Relaxed surfaces of ZrEr10CoNi7Bi11 (P1)

Miller indices refer to the conventional cell with roughly a = 11.8 Å, b = 6.3 Å, c = 10.0 Å, alpha = 90.1°, beta = 104.9°, gamma = 74.5°. A slab's termination, or an adsorbate's site, needn't be the most stable one. Unless it was free, the lattice is the bulk crystal's, which may come from another functional.

A (100) slab (11 Bi, 1 Co, 10 Er, 7 Ni and 1 Zr atoms), relaxed in RPBE with the first 19 atoms held:
30
Lattice="6.4574 0 0 -0.0174 10.2099 0 0 0 25.5873" pbc="T T F"
Bi 4.979 7.061 6.314
Er 1.766 7.301 6.589
Bi 1.63 0.057 7.416
Er 4.828 10.14 7.49
Ni 3.257 5.219 7.608
Bi 4.794 3.058 8.358
Er 1.536 3.013 8.508
Ni 0.008 8.174 8.499
Bi 1.504 6.063 9.458
Ni 3.261 1.043 9.573
Er 4.734 6.122 9.569
Bi 4.852 9.225 10.497
Co 6.351 3.95 10.572
Er 1.64 9.111 10.561
Bi 1.598 2.042 11.532
Zr 4.855 2.071 11.518
Ni 6.41 0.063 12.533
Er 1.628 5.14 12.498
Bi 4.858 5.059 12.577
Ni 3.261 3.017 13.507
Er 4.732 8.117 13.529
Bi 1.489 8.215 13.601
Er 1.569 1.068 14.587
Ni 0.004 6.11 14.583
Bi 4.811 1.011 14.719
Ni 3.246 9.06 15.458
Er 4.836 4.145 15.584
Bi 1.62 4.02 15.669
Er 1.76 6.989 16.491
Bi 4.969 7.226 16.771

A (100) slab with C added as an adsorbate (11 Bi, 1 C, 1 Co, 10 Er, 7 Ni and 1 Zr atoms), relaxed in RPBE with the first 19 atoms held:
31
Lattice="6.4574 0 0 -0.0174 10.2099 0 0 0 25.5873" pbc="T T F"
Bi 4.982 7.225 6.314
Er 1.772 6.982 6.586
Bi 1.624 4.016 7.419
Er 4.841 4.145 7.504
Ni 3.265 9.061 7.619
Bi 4.818 1.016 8.369
Er 1.578 1.063 8.504
Ni 0.009 6.109 8.502
Bi 1.523 8.196 9.464
Ni 3.262 3.025 9.586
Er 4.737 8.125 9.57
Bi 4.858 5.059 10.51
Ni 6.41 0.063 10.555
Er 1.628 5.14 10.589
Bi 1.598 2.042 11.555
Zr 4.855 2.071 11.569
Co 6.351 3.95 12.515
Er 1.64 9.111 12.527
Bi 4.852 9.225 12.59
Bi 1.23 6.142 13.417
Ni 3.289 1.058 13.52
Er 4.511 6.079 13.736
Er 1.699 3.172 14.64
Ni 6.396 8.173 14.614
Bi 5.006 2.9 14.658
C 2.462 5.286 15.291
Er 4.814 10.087 15.648
Bi 1.646 0.045 15.654
Ni 4.078 4.945 16.067
Er 1.864 7.168 16.417
Bi 5.154 7.203 17.004

A (100) slab with C added as an adsorbate (11 Bi, 1 C, 1 Co, 10 Er, 7 Ni and 1 Zr atoms), relaxed in RPBE with the first 19 atoms held:
31
Lattice="6.4574 0 0 -0.0174 10.2099 0 0 0 25.5873" pbc="T T F"
Bi 4.979 7.061 6.314
Er 1.766 7.301 6.589
Bi 1.63 0.057 7.416
Er 4.828 10.14 7.49
Ni 3.257 5.219 7.608
Bi 4.794 3.058 8.358
Er 1.536 3.013 8.508
Ni 0.008 8.174 8.499
Bi 1.504 6.063 9.458
Ni 3.261 1.043 9.573
Er 4.734 6.122 9.569
Bi 4.852 9.225 10.497
Co 6.351 3.95 10.572
Er 1.64 9.111 10.561
Bi 1.598 2.042 11.532
Zr 4.855 2.071 11.518
Ni 6.41 0.063 12.533
Er 1.628 5.14 12.498
Bi 4.858 5.059 12.577
Ni 3.275 3.034 13.5
Bi 1.351 8.147 13.492
Er 4.63 8.158 13.676
Bi 4.935 1.145 14.625
Ni 6.417 6.105 14.598
Er 1.64 0.977 14.672
C 2.217 9.096 15.505
Er 4.825 4.169 15.617
Bi 1.629 4.037 15.659
Ni 3.959 9.298 15.988
Er 1.764 7.106 16.497
Bi 5.056 7.055 16.947

A (100) slab with C added as an adsorbate (11 Bi, 1 C, 1 Co, 10 Er, 7 Ni and 1 Zr atoms), relaxed in RPBE with the first 19 atoms held:
31
Lattice="6.4574 0 0 -0.0174 10.2099 0 0 0 25.5873" pbc="T T F"
Bi 4.979 7.061 6.314
Er 1.766 7.301 6.589
Bi 1.63 0.057 7.416
Er 4.828 10.14 7.49
Ni 3.257 5.219 7.608
Bi 4.794 3.058 8.358
Er 1.536 3.013 8.508
Ni 0.008 8.174 8.499
Bi 1.504 6.063 9.458
Ni 3.261 1.043 9.573
Er 4.734 6.122 9.569
Bi 4.852 9.225 10.497
Co 6.351 3.95 10.572
Er 1.64 9.111 10.561
Bi 1.598 2.042 11.532
Zr 4.855 2.071 11.518
Ni 6.41 0.063 12.533
Er 1.628 5.14 12.498
Bi 4.858 5.059 12.577
Ni 3.226 3.047 13.497
Er 4.706 8.066 13.621
Bi 1.475 8.214 13.615
Er 1.574 1.072 14.626
Bi 4.855 1.095 14.643
Ni 6.386 6.235 14.844
Ni 3.248 9.298 15.466
Er 4.749 4.238 15.589
Bi 1.546 4.014 15.713
C 4.637 6.585 15.709
Er 2.39 6.909 16.342
Bi 5.07 8.378 17.148

A (100) slab (11 Bi, 1 Co, 10 Er, 7 Ni and 1 Zr atoms), relaxed in RPBE with the first 19 atoms held:
30
Lattice="6.4574 0 0 -0.0174 10.2099 0 0 0 25.5873" pbc="T T F"
Bi 4.982 7.225 6.314
Er 1.772 6.982 6.586
Bi 1.624 4.016 7.419
Er 4.841 4.145 7.504
Ni 3.265 9.061 7.619
Bi 4.818 1.016 8.369
Er 1.578 1.063 8.504
Ni 0.009 6.109 8.502
Bi 1.523 8.196 9.464
Ni 3.262 3.025 9.586
Er 4.737 8.125 9.57
Bi 4.858 5.059 10.51
Ni 6.41 0.063 10.555
Er 1.628 5.14 10.589
Bi 1.598 2.042 11.555
Zr 4.855 2.071 11.569
Co 6.351 3.95 12.515
Er 1.64 9.111 12.527
Bi 4.852 9.225 12.59
Ni 3.255 1.051 13.518
Er 4.705 6.132 13.537
Bi 1.447 6.044 13.603
Er 1.522 3.007 14.581
Ni -0.011 8.171 14.582
Bi 4.782 3.058 14.731
Ni 3.226 5.217 15.463
Er 4.793 10.137 15.597
Bi 1.598 0.056 15.675
Er 1.748 7.295 16.476
Bi 4.96 7.059 16.779
